Relaxed structures: AlAs0.625P0.375/ZnSe0.9375Te0.0625 on Ge(110)

Each layer is strained to the substrate's lattice, and an alloy is one quasirandom cell.

A superlattice of the two layers (Al32As20P12Se30Te2Zn32), relaxed in r2SCAN:
128
Lattice="7.9903 0 0 0 11.3 0 0 0 31.8125" pbc="T T T"
As 2.01 4.306 1.006
As 5.986 4.305 1.003
Al 0.006 5.673 1.021
As 2.006 9.93 0.991
P 5.987 9.939 1.038
Al 4.037 11.286 0.993
Al 7.951 11.276 1.015
Al 3.995 5.709 1.092
As 4.013 1.46 2.944
As 7.976 7.171 2.948
As 7.975 1.459 2.962
Al 2.002 2.864 2.964
Al 5.991 2.918 3.013
P 4.014 7.167 2.981
Al 2.043 8.532 3.002
Al 5.952 8.582 2.985
As 2.014 4.334 4.921
P 5.976 4.335 4.926
Al 7.944 5.688 4.903
Al 4.042 5.76 4.924
P 2.014 9.933 4.924
P 5.98 9.937 4.941
Al 0 11.264 4.913
Al 3.998 11.285 4.905
Al 5.987 2.918 6.838
Al 2.043 8.523 6.839
As 4.01 1.462 6.856
As 7.977 1.46 6.859
Al 2.004 2.874 6.882
P 4.01 7.157 6.868
As 7.978 7.158 6.856
Al 5.95 8.563 6.886
Al 4.043 0.03 8.837
Al 7.94 0.012 8.837
As 2.015 4.33 8.849
Al 0 5.729 8.837
Al 3.998 5.799 8.837
As 2.009 9.937 8.849
P 5.979 9.935 8.841
As 5.977 4.33 8.851
As 4.01 1.456 10.82
As 7.974 1.455 10.816
Al 2.003 2.866 10.813
P 4.01 7.157 10.804
As 7.976 7.158 10.816
Al 5.95 8.565 10.796
Al 5.986 2.914 10.863
Al 2.042 8.522 10.859
Al 4.038 5.757 12.744
P 5.979 9.938 12.749
As 2.012 4.334 12.773
P 5.974 4.332 12.784
Al 7.944 5.685 12.769
P 2.01 9.936 12.783
Al 3.996 11.289 12.779
Al 7.988 11.27 12.771
Al 2.036 8.471 14.65
Al 5.952 8.485 14.626
As 4.005 1.441 14.737
As 7.977 1.443 14.72
Al 2 2.815 14.685
Al 5.986 2.859 14.655
P 4.002 7.136 14.678
As 7.981 7.128 14.728
Zn 3.986 5.716 16.538
Zn 0.005 5.66 16.63
Zn 3.986 0.012 16.672
Zn 7.99 0.007 16.653
Se 2.01 4.208 16.687
Se 5.977 4.208 16.696
Se 2 9.821 16.707
Se 5.981 9.826 16.671
Zn 5.989 8.3 18.597
Se 0.015 1.374 18.705
Se 3.973 1.369 18.724
Zn 2 2.797 18.703
Zn 5.983 2.76 18.712
Se 0.02 6.944 18.719
Se 3.971 6.94 18.678
Zn 1.998 8.39 18.718
Zn 0.084 0.019 20.732
Zn 3.909 0.013 20.748
Se 1.996 4.169 20.73
Se 5.991 4.16 20.726
Zn 3.998 5.579 20.72
Zn 7.984 5.578 20.748
Se 1.996 9.81 20.724
Te 5.992 9.806 20.699
Zn 5.992 2.762 22.743
Zn 1.998 8.408 22.742
Se 0.012 1.364 22.768
Se 3.982 1.364 22.774
Zn 1.998 2.781 22.752
Se 0.017 6.964 22.767
Se 3.978 6.96 22.753
Zn 5.991 8.336 22.82
Se 1.999 4.162 24.756
Se 5.992 4.163 24.755
Zn 0.012 5.558 24.761
Zn 3.984 5.563 24.761
Se 1.999 9.809 24.754
Se 5.993 9.814 24.761
Zn 0.007 11.232 24.764
Zn 3.989 11.231 24.766
Zn 5.993 8.326 26.694
Se 0.015 1.37 26.758
Se 3.982 1.368 26.757
Zn 2 2.79 26.766
Zn 5.993 2.765 26.768
Se 0.02 6.959 26.761
Se 3.977 6.955 26.773
Zn 2 8.406 26.764
Zn 0.084 0.006 28.78
Zn 3.913 -0.001 28.772
Se 1.998 4.166 28.791
Se 5.993 4.157 28.783
Zn 4.003 5.575 28.807
Zn 7.983 5.574 28.782
Se 1.997 9.806 28.774
Te 5.995 9.795 28.814
Se 0.009 1.389 30.819
Se 3.99 1.388 30.8
Se 0.006 7.01 30.798
Se 3.995 7.011 30.836
Zn 2.005 2.876 30.894
Zn 5.99 2.864 30.881
Zn 2 8.501 30.871
Zn 5.998 8.467 31.049
